Relaxed surfaces of GaAlSb2 (P-4m2)

Miller indices refer to the conventional cell with roughly a = 4.4 Å, c = 6.2 Å. A slab's termination, or an adsorbate's site, needn't be the most stable one. Unless it was free, the lattice is the bulk crystal's, which may come from another functional.

A (112) slab with H added as an adsorbate (4 Al, 4 Ga, 1 H and 8 Sb atoms, net moment 1 μB), relaxed in r2SCAN+rVV10 with the first 8 atoms held:
17
Lattice="6.1345 0 0 0 8.6713 0 0 0 20.7947" pbc="T T F"
Sb 1.471 4.346 5.614
Sb 1.519 8.65 5.589
Al 2.743 2.171 6.428
Ga 2.767 6.487 6.431
Al 0.19 8.667 7.912
Ga 0.175 4.332 7.95
Sb 4.765 2.167 8.121
Sb 4.762 6.498 8.138
Sb 1.726 0.06 10.138
Sb 1.597 4.29 10.208
Al 3.137 6.457 10.3
Ga 3.302 2.223 10.36
Ga 5.875 0.133 11.854
Sb 4.873 6.43 12.3
Al 0.168 4.105 12.485
Sb 4.481 2.143 12.738
H 1.171 4.242 13.713

A (112) slab with H added as an adsorbate (4 Al, 4 Ga, 1 H and 8 Sb atoms, net moment 1 μB), relaxed in r2SCAN+rVV10 with the first 8 atoms held:
17
Lattice="6.1345 0 0 0 8.6713 0 0 0 20.7947" pbc="T T F"
Sb 1.471 4.346 5.614
Sb 1.519 8.65 5.589
Al 2.743 2.171 6.428
Ga 2.767 6.487 6.431
Al 0.19 8.667 7.912
Ga 0.175 4.332 7.95
Sb 4.765 2.167 8.121
Sb 4.762 6.498 8.138
Sb 1.608 0.039 10.185
Sb 1.729 4.275 10.156
Al 3.146 6.544 10.309
Ga 3.305 2.117 10.364
Al 5.853 4.191 11.858
Sb 4.896 6.595 12.294
Ga 0.19 0.247 12.44
Sb 4.497 2.138 12.739
H 1.167 0.071 13.645

A (112) slab with H added as an adsorbate (4 Al, 4 Ga, 1 H and 8 Sb atoms, net moment 1 μB), relaxed in r2SCAN+rVV10 with the first 8 atoms held:
17
Lattice="6.1345 0 0 0 8.6713 0 0 0 20.7947" pbc="T T F"
Sb 1.471 4.346 5.614
Sb 1.519 8.65 5.589
Al 2.743 2.171 6.428
Ga 2.767 6.487 6.431
Al 0.19 8.667 7.912
Ga 0.175 4.332 7.95
Sb 4.765 2.167 8.121
Sb 4.762 6.498 8.138
Ga 3.12 2.116 10.247
Sb 1.702 4.372 10.171
Sb 1.631 8.612 10.19
Al 3.314 6.532 10.393
Al 5.835 4.505 11.877
Sb 4.859 2.079 12.261
Ga 0.198 8.464 12.463
Sb 4.502 6.522 12.804
H 3.836 2.258 13.61

A (112) slab (4 Al, 4 Ga and 8 Sb atoms), relaxed in r2SCAN+rVV10 with the first 8 atoms held:
16
Lattice="6.1345 0 0 0 8.6713 0 0 0 20.7947" pbc="T T F"
Sb 1.471 4.346 5.614
Sb 1.519 8.65 5.589
Al 2.743 2.171 6.428
Ga 2.767 6.487 6.431
Al 0.19 8.667 7.912
Ga 0.175 4.332 7.95
Sb 4.765 2.167 8.121
Sb 4.762 6.498 8.138
Sb 1.698 0.007 10.15
Sb 1.695 4.335 10.174
Ga 3.244 2.173 10.343
Al 3.252 6.506 10.376
Ga 5.838 0.007 11.857
Al 5.804 4.325 11.865
Sb 4.54 2.146 12.678
Sb 4.586 6.522 12.697

A (100) slab (4 Al, 4 Ga and 8 Sb atoms), relaxed in r2SCAN+rVV10 with the first 8 atoms held:
16
Lattice="4.3378 0 0 0 6.1286 0 0 0 29.4622" pbc="T T F"
Ga 0 0 11.478
Sb 2.169 1.524 11.478
Al 2.169 3.064 13.647
Sb 0 4.604 13.647
Ga 0 0 15.816
Sb 2.169 1.524 15.816
Al 2.169 3.064 17.984
Sb 0 4.604 17.984
Sb 2.169 1.701 6.884
Ga 0 0.443 7.673
Al 2.169 3.003 9.234
Sb 0 4.553 9.34
Sb 2.169 1.486 20.142
Ga 0 6.073 20.219
Al 2.169 3.514 21.819
Sb 0 4.81 22.576

A (112) slab (7 Al, 7 Ga and 14 Sb atoms), relaxed in r2SCAN+rVV10:
28
Lattice="6.1345 0 0 0 8.6713 0 0 0 27.2982" pbc="T T F"
Sb 1.394 4.341 6.883
Sb 1.439 8.65 6.868
Al 2.685 2.169 7.659
Ga 2.704 6.484 7.659
Al 0.128 -0.001 9.205
Ga 0.122 4.325 9.237
Sb 4.71 2.167 9.335
Sb 4.718 6.493 9.338
Ga 3.148 2.155 11.497
Sb 1.611 4.321 11.457
Al 3.148 6.501 11.5
Sb 1.597 8.67 11.457
Sb 4.691 2.151 13.642
Al 0.09 4.327 13.649
Ga 0.094 8.663 13.649
Sb 4.691 6.504 13.656
Al 3.148 2.154 15.799
Sb 1.611 4.333 15.841
Ga 3.148 6.5 15.801
Sb 1.597 8.656 15.841
Sb 4.718 2.161 17.96
Sb 4.71 6.488 17.963
Ga 0.122 4.329 18.062
Al 0.128 8.655 18.093
Ga 2.704 2.17 19.639
Al 2.685 6.485 19.639
Sb 1.439 0.004 20.43
Sb 1.394 4.313 20.415

A (001) slab (6 Al, 6 Ga and 12 Sb atoms), relaxed in r2SCAN+rVV10:
24
Lattice="6.1345 0 0 0 6.1345 0 0 0 32.6658" pbc="T T F"
Ga 0 0 8.498
Sb 1.767 1.767 8.532
Sb 4.368 4.368 8.532
Al 3.067 0 10.178
Al 0 3.067 10.178
Sb 4.611 1.524 11.742
Sb 1.524 4.611 11.742
Ga 0 0 13.28
Ga 3.067 3.067 13.25
Sb 1.54 1.54 14.791
Sb 4.595 4.595 14.791
Al 3.067 0 16.333
Al 0 3.067 16.333
Sb 4.607 1.527 17.875
Sb 1.527 4.607 17.875
Ga 0 0 19.415
Ga 3.067 3.067 19.385
Sb 1.543 1.543 20.923
Sb 4.591 4.591 20.923
Al 3.067 0 22.488
Al 0 3.067 22.488
Sb 4.834 1.3 24.133
Sb 1.3 4.834 24.133
Ga 3.067 3.067 24.167

A (100) slab (6 Al, 6 Ga and 12 Sb atoms), relaxed in r2SCAN+rVV10 with the first 8 atoms held:
24
Lattice="4.3378 0 0 0 6.1286 0 0 0 38.1377" pbc="T T F"
Ga 0 0 15.816
Sb 2.169 1.524 15.816
Al 2.169 3.064 17.984
Sb 0 4.604 17.984
Ga 0 0 20.153
Sb 2.169 1.524 20.153
Al 2.169 3.064 22.322
Sb 0 4.604 22.322
Sb 2.169 1.7 6.867
Ga 0 0.449 7.674
Al 2.169 3.019 9.205
Sb 0 4.566 9.352
Sb 2.169 1.531 11.442
Ga 0 6.128 11.511
Al 2.169 3.052 13.631
Sb 0 4.593 13.662
Sb 2.169 1.515 24.481
Ga 0 6.119 24.502
Al 2.169 3.057 26.643
Sb 0 4.609 26.683
Sb 2.169 1.494 28.815
Ga 0 6.081 28.915
Al 2.169 3.514 30.504
Sb 0 4.809 31.267

A (112) slab (10 Al, 10 Ga and 20 Sb atoms), relaxed in r2SCAN+rVV10 with the first 8 atoms held:
40
Lattice="6.1345 0 0 0 8.6713 0 0 0 33.8017" pbc="T T F"
Al 3.067 2.157 15.817
Sb 1.534 4.331 15.823
Ga 3.067 6.493 15.817
Sb 1.534 8.655 15.811
Sb 4.601 2.161 17.99
Ga 0 4.323 17.985
Sb 4.601 6.485 17.979
Al 0 8.659 17.985
Sb 1.315 4.34 6.881
Sb 1.365 8.647 6.865
Al 2.605 2.168 7.659
Ga 2.626 6.48 7.661
Ga 0.042 4.321 9.234
Al 0.049 8.668 9.198
Sb 4.629 2.164 9.341
Sb 4.641 6.49 9.341
Sb 1.518 8.667 11.45
Ga 3.069 2.152 11.507
Sb 1.534 4.319 11.452
Al 3.07 6.499 11.504
Al 0.009 4.326 13.637
Ga 0.01 8.659 13.635
Sb 4.611 2.15 13.656
Sb 4.608 6.5 13.667
Sb 1.541 4.316 20.134
Sb 1.544 8.667 20.146
Ga 3.078 2.157 20.166
Al 3.076 6.49 20.165
Al 0.003 4.317 22.297
Sb 4.601 6.497 22.35
Ga 0.002 8.664 22.295
Sb 4.585 2.149 22.352
Sb 1.573 4.326 24.461
Sb 1.562 8.653 24.461
Al 3.116 2.148 24.603
Ga 3.11 6.495 24.568
Ga 5.693 4.336 26.14
Al 5.673 8.648 26.142
Sb 4.432 2.169 26.937
Sb 4.382 6.477 26.921
